Relaxed surfaces of BeCdSn2As4 (I-4)

Miller indices refer to the conventional cell with roughly a = 5.9 Å, c = 11.5 Å. A slab's termination, or an adsorbate's site, needn't be the most stable one. Unless it was free, the lattice is the bulk crystal's, which may come from another functional.

A (211) slab (20 As, 5 Be, 5 Cd and 10 Sn atoms), relaxed in r2SCAN+rVV10 with the first 15 atoms held:
40
Lattice="7.1652 0 0 0.0858 10.9072 0 0 0 26.9264" pbc="T T F"
As 2.646 2.254 11.273
Sn 3.668 8.582 11.633
As 1.189 9.214 12.119
Sn 2.446 4.688 12.268
As 7.208 5.692 12.681
Cd 1.223 0.794 12.903
As 5.904 1.591 12.999
Be 0.086 7.807 13.538
As 5.091 8.492 13.812
Sn 6.028 3.913 14.172
As 3.549 4.545 14.658
Sn 4.805 0.019 14.807
As 2.403 1.022 15.22
Cd 3.668 7.032 15.442
As 1.185 7.829 15.538
Sn 4.952 4.141 7.428
As 2.278 4.236 7.507
As 0.903 0.097 7.783
As 0.112 7.019 8.328
Cd 3.346 10.476 8.408
Be 1.957 5.986 8.881
Sn 1.223 2.427 9.046
As 5.877 2.931 9.602
Sn 0.21 9.235 9.641
Cd 6.182 5.532 10.223
As 5.034 10.363 10.259
As 3.577 6.246 10.459
Be 4.79 1.624 11.034
Be 2.516 3.121 16.155
As 0.308 3.75 16.433
Sn 1.303 10.102 16.785
Sn 0.3 6.245 17.314
As 5.919 10.794 17.257
Cd 5.547 2.498 17.677
As 5.088 7.127 17.772
Be 4.541 9.199 18.057
As 3.138 3.011 18.404
Sn 3.395 5.501 18.711
As 2.543 9.426 19.016
As 1.582 7.196 19.511

A (103) slab (32 As, 8 Be, 8 Cd and 16 Sn atoms), relaxed in r2SCAN+rVV10 with the first 22 atoms held:
64
Lattice="10.9076 0 0 3.1003 11.2097 0 0 0 27.3634" pbc="T T F"
As 7.195 2.694 11.47
As 8.745 8.298 11.47
Cd 8.667 0.62 12.059
Cd 10.217 6.225 12.059
As 11.155 1.288 12.481
As 12.705 6.892 12.481
Be 3.213 5.145 12.87
Be 4.763 10.75 12.87
As 3.778 0.305 13.256
As 5.328 5.91 13.256
Sn 7.117 4.065 13.682
Sn 8.667 9.67 13.682
As 9.439 5.084 14.274
As 10.989 10.689 14.274
Sn 11.02 2.986 14.493
Sn 12.57 8.59 14.493
As 2.544 3.98 14.715
As 4.095 9.585 14.715
Cd 4.016 1.906 15.305
Cd 5.566 7.511 15.305
As 6.504 2.574 15.727
As 8.054 8.179 15.727
As 7.945 2.756 7.586
Sn 5.393 2.44 7.897
As 8.528 7.566 7.983
As 0.779 1.457 8.068
As 2.285 7.016 8.054
Sn 9.227 0.741 8.519
Sn 10.711 6.286 8.57
Cd 4.089 5.152 8.744
As 6.851 5.944 9.042
As 4.943 0.106 9.089
Cd 5.465 10.891 9.07
Be 9.182 9.317 9.548
Be 7.854 3.92 9.624
As 11.374 10.055 9.98
As 9.975 4.429 10.156
Sn 0.988 2.702 10.409
Sn 2.421 8.301 10.381
As 3.306 3.836 10.949
As 4.745 9.341 10.998
Sn 4.789 1.657 11.28
Sn 6.358 7.259 11.267
Be 7.961 0.822 16.131
Be 9.4 6.465 16.144
As 11.532 7.213 16.531
As 10.065 1.628 16.555
Sn 2.258 5.221 17.033
Sn 4.061 10.898 17.046
As 4.602 6.282 17.37
As 3.352 0.635 17.508
Sn 6.339 4.397 17.663
Sn 8.06 9.743 17.828
As 10.486 10.826 18.022
As 8.548 5.746 18.148
Cd 12.386 8.959 18.322
Cd 10.21 3.396 18.649
Be 5.262 7.868 18.701
Be 3.45 2.412 18.817
As 1.819 3.916 19.197
As 3.811 9.518 19.225
Sn 7.632 1.842 19.397
As 7.436 7.687 19.406
As 5.39 3.12 19.753

A (121) slab (20 As, 5 Be, 5 Cd and 10 Sn atoms), relaxed in r2SCAN+rVV10 with the first 15 atoms held:
40
Lattice="7.1652 0 0 -0.0858 10.9072 0 0 0 26.5341" pbc="T T F"
Cd 1.137 10.114 11.092
As 2.16 3.783 11.445
Be 0 3.1 11.727
As 1.256 7.786 12.268
Sn 5.942 6.995 12.362
As 0.043 0.988 12.591
Sn 4.72 10.889 12.996
As 6.066 4.513 13.143
Cd 3.583 3.876 13.631
As 4.519 8.452 13.984
Be 2.36 7.77 14.266
As 3.702 1.548 14.807
Sn 1.223 0.757 14.901
As 2.403 5.658 15.13
Sn 0 4.651 15.535
As 3.434 10.128 7.309
As 2.698 1.552 7.399
Sn 7.054 1.544 7.577
As 1.489 6.16 7.981
Sn 1.399 8.749 7.989
Cd 6.307 5.52 8.934
As 6.686 10.146 8.934
Be 4.575 9.474 9.257
As 6.147 3.059 9.725
Sn 3.617 2.322 9.751
As 4.716 7.288 10.022
Sn 2.362 6.196 10.461
As 3.6 10.823 10.724
As 1.145 9.166 15.665
Cd 5.742 8.788 16.294
As 6.842 2.181 16.533
Be 4.608 1.497 16.893
As 5.972 6.265 17.222
Sn 3.526 5.277 17.52
Sn 2.784 9.135 17.685
Cd 1.642 2.382 18.102
As 4.818 10.518 18.161
Be 0.515 6.578 18.411
As 4.007 2.953 18.605
As 2.425 7.034 19.233

A (123) slab (40 As, 10 Be, 10 Cd and 20 Sn atoms), relaxed in r2SCAN+rVV10 with the first 28 atoms held:
80
Lattice="13.0033 0 0 2.6007 14.0925 0 0 0 25.2087" pbc="T T F"
As 4.349 2.875 10.694
As 5.649 9.921 10.694
Cd 13.003 1.156 10.98
Cd 14.304 8.202 10.98
As 3.188 6.407 11.15
As 4.488 13.453 11.15
Sn 11.703 5.039 11.521
Sn 13.003 12.086 11.521
As 0.852 3.525 11.672
As 2.153 10.571 11.672
Sn 9.102 1.876 12.063
Sn 10.403 8.922 12.063
As 11.116 0.305 12.57
Be 7.802 5.759 12.604
As 12.416 7.351 12.57
Be 9.102 12.805 12.604
As 9.55 4.314 12.86
As 10.851 11.361 12.86
Cd 5.201 2.596 13.146
Cd 6.502 9.642 13.146
As 7.089 0.801 13.316
As 8.389 7.847 13.316
Sn 3.901 6.479 13.687
Sn 5.201 13.525 13.687
As 6.054 4.964 13.838
As 7.354 12.011 13.838
Sn 1.3 3.316 14.229
Sn 2.601 10.362 14.229
Sn 2.723 9.125 6.857
As 4.121 6.814 7.472
As 5.97 12.612 7.639
As 2.637 4.918 8.066
Sn 14.841 13.225 8.217
As 12.535 1.635 8.345
Sn 13.4 6.063 8.33
As 3.827 11.506 8.293
As 13.52 8.617 8.356
Be 11.845 9.957 8.741
Be 10.698 2.72 8.834
Sn 6.295 3.723 8.904
As 11.1 4.973 8.906
As 12.531 12.084 8.891
Cd 9.192 6.793 9.212
Cd 10.688 13.908 9.216
As 9.808 9.31 9.35
Sn 7.575 10.997 9.295
As 8.636 2.292 9.481
Sn 3.839 0.375 9.774
Sn 5.173 7.444 9.846
Be 2.676 4.356 10.399
As 7.141 5.825 10.406
As 8.565 13.084 10.46
Be 3.948 11.383 10.556
Be 12.808 7.314 14.709
As 3.341 1.722 14.758
As 4.629 8.785 14.775
As 1.657 5.857 14.913
As 3.108 12.831 15.079
As 12.796 13.736 15.055
Be 12.161 0.539 15.202
Cd 10.602 4.023 15.335
Cd 11.754 11.237 15.333
As 13.549 9.311 15.429
Sn 7.983 1.08 15.749
As 12.633 2.498 15.936
Sn 9.274 8.088 15.887
As 11.373 6.509 16.202
Sn 6.642 4.818 16.419
Sn 7.96 11.915 16.419
Be 4.642 1.802 16.591
Be 5.925 8.87 16.63
As 8.671 3.274 16.935
Cd 2.953 4.885 16.931
As 9.964 10.372 16.983
Cd 4.499 11.917 16.977
As 6.05 0.195 17.322
As 7.239 7.226 17.338
Sn 13.626 7.42 17.391
As 4.836 3.597 17.905
As 6.296 10.597 18.006

A (102) slab (20 As, 5 Be, 5 Cd and 10 Sn atoms), relaxed in r2SCAN+rVV10 with the first 8 atoms held:
40
Lattice="5.8153 0 0 0 16.5226 0 0 0 23.0259" pbc="T T F"
As 1.301 0.035 11.32
Cd 2.908 2.084 11.511
As 1.601 4.344 11.489
Be 2.908 6.215 11.511
As 1.606 8.09 11.529
Sn 2.908 10.345 11.511
Sn 2.908 14.476 11.511
As 1.307 12.39 11.705
As 1.544 12.113 7.016
As 1.31 4.052 7.102
As 1.236 8.591 7.126
As 1.103 16.434 7.378
Cd 2.474 6.383 7.657
Sn 2.534 14.289 7.808
Sn 2.577 1.958 7.949
Be 2.501 10.277 7.865
As 4.24 10.384 9.273
Cd 0.15 12.383 9.293
Sn 0.023 4.21 9.391
Sn 0.026 8.292 9.382
As 4.525 14.62 9.432
Be 0.018 16.475 9.443
As 4.619 1.874 9.499
As 4.207 6.225 9.612
As 4.302 6.287 13.33
Sn 5.789 4.124 13.554
As 4.57 10.567 13.57
Be 0.068 12.485 13.629
As 4.498 14.297 13.641
Sn 0.069 0.004 13.686
As 4.232 2.043 13.739
Cd 0.134 8.32 13.73
Be 2.506 2.126 15.109
Sn 2.565 6.174 15.206
Sn 2.528 10.502 15.185
Cd 2.449 14.495 15.299
As 1.447 0.326 15.822
As 1.35 3.97 15.8
As 0.948 12.374 15.764
As 1.464 8.301 16.126

A (101) slab (12 As, 3 Be, 3 Cd and 6 Sn atoms), relaxed in r2SCAN+rVV10 with the first 10 atoms held:
24
Lattice="5.8153 0 0 -2.9076 6.5488 0 0 0 29.5465" pbc="T T F"
Cd 2.908 2.629 11.935
As 1.301 0.625 12.401
Sn 0 5.258 13.238
As 4.215 3.34 14.08
Sn 0 1.338 14.541
As 1.606 5.752 15.269
Be 2.908 3.967 15.843
As 1.601 2.184 16.412
Cd 2.908 0.047 17.146
As -1.606 4.591 17.611
As 2.092 3.96 7.646
As -2.088 5.644 8.636
Sn 2.45 1.594 8.778
Sn -0.023 4.109 9.283
As 4.708 1.832 10.054
Be 2.877 6.466 10.633
As 1.548 4.791 11.264
Sn -0.019 2.665 18.409
As 4.256 0.703 19.324
Sn 3.003 5.284 19.812
As 1.667 3.076 20.48
Be 2.6 1.056 20.717
Cd -0.02 4.415 21.77
As -1.628 6.305 21.938

A (323) slab (28 As, 7 Be, 7 Cd and 14 Sn atoms), relaxed in r2SCAN+rVV10 with the first 19 atoms held:
56
Lattice="10.9076 0 0 -4.7632 12.2007 0 0 0 24.5427" pbc="T T F"
Cd 5.454 2.079 10.643
As 2.219 5.552 10.834
Be 1.55 3.377 11.015
As -1.741 7.206 11.347
Sn 8.554 4.675 11.388
As 5.635 8.417 11.663
As 1.525 9.727 11.71
Sn 4.651 5.973 11.761
Cd 0.747 7.271 12.134
As -2.488 10.744 12.325
Be -3.157 8.569 12.507
As 9.223 0.198 12.838
Sn 3.847 9.868 12.879
As 5.692 1.409 13.154
As 1.581 2.719 13.201
Sn -0.056 11.166 13.252
Cd 0.803 0.263 13.625
As 8.476 3.736 13.816
Be 7.807 1.561 13.998
As 0.068 6.71 7.094
As 4.175 5.339 7.226
Sn 4.197 2.677 7.624
As 7.012 7.552 7.585
Cd -0.482 4.532 8.196
Be 5.969 5.876 8.445
Sn 2.324 6.722 8.483
As -0.7 10.404 8.461
As 6.128 11.69 8.626
Sn -1.609 7.958 8.763
As 6.874 0.641 8.951
Cd 5.559 9.149 9.047
As 2.845 9.217 9.211
Be 1.311 10.807 9.397
As 2.878 2.064 9.84
Sn -2.46 11.702 9.846
Sn 9.157 0.641 10.201
As -0.616 3.083 10.244
As 6.23 4.564 10.24
As 4.444 5.384 14.366
Sn 3.834 2.807 14.451
Sn 0.072 4.133 14.737
Cd 7.008 5.63 14.724
As 0.758 6.684 14.743
As 7.698 8.083 14.731
Be 2.921 6.919 14.957
As 3.664 8.967 15.343
As -0.234 10.724 15.855
Sn -0.974 8.173 16.099
Cd 2.389 11.122 16.119
As -3.966 11.41 16.16
As 7.706 1.423 16.337
Be -1.936 12.162 16.303
Sn 10.198 1.173 16.672
Sn 6.029 8.923 16.653
As 3.124 2.101 16.874
As 0.905 3.176 17.13

A (114) slab (20 As, 5 Be, 5 Cd and 10 Sn atoms), relaxed in r2SCAN+rVV10 with the first 16 atoms held:
40
Lattice="8.224 0 0 4.112 10.1028 0 0 0 25.1509" pbc="T T F"
As 8.22 6.035 10.55
Be 4.112 3.408 10.772
Sn 8.224 3.408 10.772
As 4.116 5.69 10.796
Sn 6.168 6.786 11.967
Cd 10.28 6.786 11.967
As 5.956 9.379 12.069
As 10.492 9.386 12.064
As 4.108 2.688 12.938
Sn 4.112 0.061 13.161
Be 8.224 0.061 13.161
As 8.228 2.343 13.184
Sn 2.056 3.439 14.355
Cd 6.168 3.439 14.355
As 6.38 6.039 14.452
As 10.068 6.032 14.457
As 6.373 6.51 6.901
As 10.19 6.376 7.041
Sn 9.438 3.981 7.471
Cd 6.499 4.087 7.689
As 4.048 9.442 7.993
Be 8.216 6.663 8.314
Sn 4.209 6.838 8.374
As 8.085 8.785 8.892
Cd 1.879 0.146 9.517
Sn 10.293 10.027 9.504
As 2.283 2.765 9.576
As 5.922 2.554 9.686
As 3.92 9.452 15.325
Sn 4.154 6.835 15.549
Be 8.121 6.845 15.565
As 8.286 9.121 15.603
Cd 2.018 0.235 16.31
As 5.958 2.391 16.86
As 2.284 2.807 16.954
Sn 10.304 9.801 17.235
Be 4.36 3.832 17.315
Sn 8.043 3.833 17.338
As 7.342 6.242 17.769
As 4.872 5.915 17.92

A (114) slab (20 As, 5 Be, 5 Cd and 10 Sn atoms), relaxed in r2SCAN+rVV10 with the first 16 atoms held:
40
Lattice="8.224 0 0 4.112 10.1028 0 0 0 25.1509" pbc="T T F"
As 8.22 6.035 10.55
Be 4.112 3.408 10.772
Sn 8.224 3.408 10.772
As 4.116 5.69 10.796
Sn 6.168 6.786 11.967
Cd 10.28 6.786 11.967
As 5.956 9.379 12.069
As 10.492 9.386 12.064
As 4.108 2.688 12.938
Sn 4.112 0.061 13.161
Be 8.224 0.061 13.161
As 8.228 2.343 13.184
Sn 2.056 3.439 14.355
Cd 6.168 3.439 14.355
As 6.38 6.039 14.452
As 10.068 6.032 14.457
As 6.34 6.45 6.887
As 10.137 6.431 7.047
Sn 9.405 4.02 7.47
Cd 6.442 4.046 7.688
As 4.057 9.433 7.993
Be 8.136 6.68 8.336
Sn 4.186 6.826 8.368
As 8.105 8.844 8.777
Cd 1.894 0.151 9.512
Sn 10.301 10.006 9.52
As 2.273 2.775 9.557
As 5.926 2.531 9.699
As 3.937 9.452 15.327
Sn 4.154 6.834 15.551
Be 8.121 6.849 15.566
As 8.301 9.123 15.603
Cd 2.031 0.233 16.319
As 5.961 2.392 16.859
As 2.29 2.809 16.954
Sn 10.315 9.802 17.236
Be 4.366 3.835 17.318
Sn 8.047 3.835 17.336
As 7.344 6.243 17.77
As 4.875 5.917 17.924

A (121) slab (20 As, 5 Be, 5 Cd and 10 Sn atoms), relaxed in r2SCAN+rVV10 with the first 15 atoms held:
40
Lattice="7.1652 0 0 -0.0858 10.9072 0 0 0 26.8461" pbc="T T F"
As 4.519 5.352 11.122
Be 2.36 4.669 11.404
As 3.616 9.355 11.945
Sn 1.137 8.563 12.039
As 2.403 2.557 12.268
Sn 0 1.55 12.674
As 1.261 6.082 12.82
Cd 5.942 5.444 13.308
As 6.879 10.021 13.661
Be 4.72 9.338 13.943
As 6.062 3.117 14.484
Sn 3.583 2.325 14.578
As 4.762 7.226 14.807
Sn 2.36 6.219 15.213
As 3.621 10.751 15.359
As 4.509 4.572 7.248
As 4.075 6.997 7.51
As 2.263 0.571 8.168
Sn 2.492 3.101 8.21
Cd 1.669 7.208 8.479
Be 0.395 0.209 9.281
Sn 5.847 3.887 9.488
As 1.095 4.83 9.48
As 0.018 8.864 9.649
Sn 4.729 7.728 10.051
As 5.989 1.396 10.273
Cd 3.42 0.725 10.63
Cd 1.123 10.235 15.89
As 2.136 3.796 16.247
Be 7.062 3.108 16.517
As 1.112 7.787 16.889
Sn 5.809 6.819 17.23
As -0.007 1.015 17.43
Sn 4.737 0.031 17.801
Be 2.808 8.064 18.125
Cd 3.898 3.492 18.222
As 6.284 4.458 18.153
As 4.706 8.515 18.952
As 3.534 1.356 19.715
Sn 0.947 1.806 19.776

A (101) slab (24 As, 6 Be, 6 Cd and 12 Sn atoms), relaxed in r2SCAN+rVV10 with the first 22 atoms held:
48
Lattice="7.1652 0 0 -2.4456 10.6299 0 0 0 30.0119" pbc="T T F"
As 3.707 2.966 11.667
As -1.099 8.281 11.667
Cd 1.223 2.638 12.401
Cd 3.583 7.953 12.401
As 0.043 4.92 12.866
As 2.403 10.235 12.866
Sn 4.805 4.229 13.703
Sn 0 9.544 13.703
As 1.342 1.156 14.546
As 3.702 6.47 14.546
Sn 6.028 0.505 15.006
Sn 1.223 5.82 15.006
As 4.605 2.56 15.735
As -0.2 7.875 15.735
Be 2.446 2.096 16.309
Be 4.805 7.41 16.309
As 1.347 4.013 16.878
As 3.707 9.328 16.878
Cd 6.028 3.686 17.611
Cd 1.223 9.001 17.611
As 2.488 0.653 18.077
As 4.848 5.968 18.077
As 2.248 4.148 7.577
Cd 3.479 1.968 7.958
As 5.284 7.856 8.004
Sn -0.273 3.315 8.215
Sn 2.457 8.127 8.268
As -1.325 5.798 9.343
As 1.481 10.523 9.343
Sn -1.119 9.915 9.664
Sn 3.42 4.839 9.846
As -0.112 1.496 10.348
As 2.034 6.877 10.583
Be 4.916 1.054 11.083
Be -0.069 6.4 11.149
Sn 2.476 5.246 18.937
Sn -2.349 10.591 18.863
As 6.132 2.149 19.743
As 1.242 7.451 19.767
Sn 3.606 1.609 20.297
Sn -1.224 6.675 20.31
As 4.511 8.861 20.888
Be 0.12 3.561 20.996
As 2.433 3.821 21.143
Be 2.265 8.876 21.102
As 5.842 4.81 22.051
Cd -0.744 9.902 22.148
As 1.627 10.613 22.325

A (116) slab (48 As, 12 Be, 12 Cd and 24 Sn atoms), relaxed in r2SCAN+rVV10 with the first 38 atoms held:
96
Lattice="8.224 0 0 0 27.321 0 0 0 24.9813" pbc="T T F"
As 0.004 7.284 10.594
As 0.004 20.945 10.594
As 5.956 0.747 10.726
As 2.268 0.754 10.723
As 2.268 14.414 10.723
As 5.956 14.407 10.726
Sn 0 1.328 11.939
Be 4.112 1.328 11.939
Sn 2.056 8.158 11.939
Cd 6.168 8.158 11.939
Sn 0 14.988 11.939
Be 4.112 14.988 11.939
Sn 2.056 21.819 11.939
Cd 6.168 21.819 11.939
As 8.22 3.953 12.179
As 8.22 17.614 12.179
As 4.116 3.571 12.361
As 4.116 17.231 12.361
As 1.844 10.694 12.492
As 6.38 10.701 12.489
As 1.844 24.354 12.492
As 6.38 24.361 12.489
Cd 2.056 4.445 13.705
Sn 6.168 4.445 13.705
Be 0 11.275 13.705
Sn 4.112 11.275 13.705
Cd 2.056 18.105 13.705
Sn 6.168 18.105 13.705
Be 0 24.935 13.705
Sn 4.112 24.935 13.705
As 4.108 0.24 13.945
As 4.108 13.9 13.945
As 0.004 13.518 14.127
As 0.004 27.178 14.127
As 2.268 6.988 14.255
As 5.956 6.98 14.259
As 2.268 20.648 14.255
As 5.956 20.641 14.259
As 2.163 6.852 7.37
As 6.101 6.99 7.439
Be 4.098 7.859 8.149
Sn 1.941 2.058 8.253
Sn 0.05 8.365 8.273
As 8.167 11.083 8.367
As 4.123 24.857 8.547
As 6.376 18.651 8.624
As 8.136 25.078 8.575
Cd 7.318 2.229 8.778
As 6.398 4.989 8.824
Sn 1.243 15.934 8.794
As 1.947 18.373 8.768
Sn 0.962 22.752 8.802
As 1.947 4.913 8.94
Cd 6.534 16.147 8.919
As 4.023 10.145 9.051
Be 3.56 22.87 9.061
Sn 6.158 11.593 10.013
Cd 1.942 11.695 10.006
Sn 4.2 18.669 10.06
Be 8.205 18.723 10.055
Cd 2.094 25.54 10.061
Sn 6.077 25.458 10.105
Be 0.044 5.161 10.197
Sn 4.217 5.176 10.231
As 4.137 8.041 10.418
As 4.124 21.296 10.476
Cd 6.177 14.474 15.392
Sn 2.125 0.512 15.546
Sn 0.028 7.55 15.496
Be 4.025 7.541 15.514
Be 4.048 21.081 15.504
Sn 0.032 21.165 15.519
Cd 6.145 0.63 15.563
Sn 2.1 13.997 15.629
As 8.147 10.198 15.771
As 8.184 23.848 15.769
As 4.016 23.325 15.89
As 1.863 3.087 16.044
As 4.201 9.868 16.015
As 6.44 3.322 16.123
As 1.885 16.618 16.052
As 6.432 16.99 16.172
Cd 2.113 11.308 16.575
Sn 6.117 11.552 16.624
Be 0.194 4.342 16.718
Sn 4.031 4.33 16.72
Be 0.242 17.907 16.757
Sn 4.003 17.896 16.806
Sn 5.971 24.64 16.872
Cd 2.083 24.685 16.987
As 3.251 6.603 17.576
As 3.256 20.197 17.588
As 0.774 6.268 17.678
As 0.783 19.85 17.69
As 5.3 26.879 17.929
As 2.858 26.939 17.967

A (103) slab (16 As, 4 Be, 4 Cd and 8 Sn atoms), relaxed in r2SCAN+rVV10 with the first 12 atoms held:
32
Lattice="5.8153 0 0 -2.9076 10.5129 0 0 0 26.9382" pbc="T T F"
Sn 2.908 4.138 11.247
As 1.301 6.217 11.47
Cd 2.908 8.188 12.059
As 1.601 10.408 12.481
Be 0 1.725 12.87
As 4.514 3.56 13.256
Sn 0 5.775 13.682
As -1.601 7.742 14.274
Sn 0 9.826 14.493
As 1.301 1.391 14.715
Cd 2.908 3.363 15.305
As 1.601 5.583 15.727
As 1.046 6.911 7.568
Sn 2.057 4.517 7.824
As 4.223 0.435 8.055
Sn 2.613 8.736 8.479
Cd -0.156 2.472 8.858
As 4.359 4.766 9.107
Be -0.014 6.508 9.606
As -1.2 8.39 10.05
Sn 2.98 0.162 10.39
As 1.302 2.072 10.984
Be 2.885 7.363 16.142
As 1.533 9.203 16.598
Sn 0.08 0.909 17.035
As 4.43 2.998 17.409
Sn 0.093 5.141 17.793
As 3.849 6.781 18.146
Cd -0.501 9.253 18.426
Be 2.679 2.978 18.684
As 1.496 1.072 19.188
As 2.233 5.145 19.397
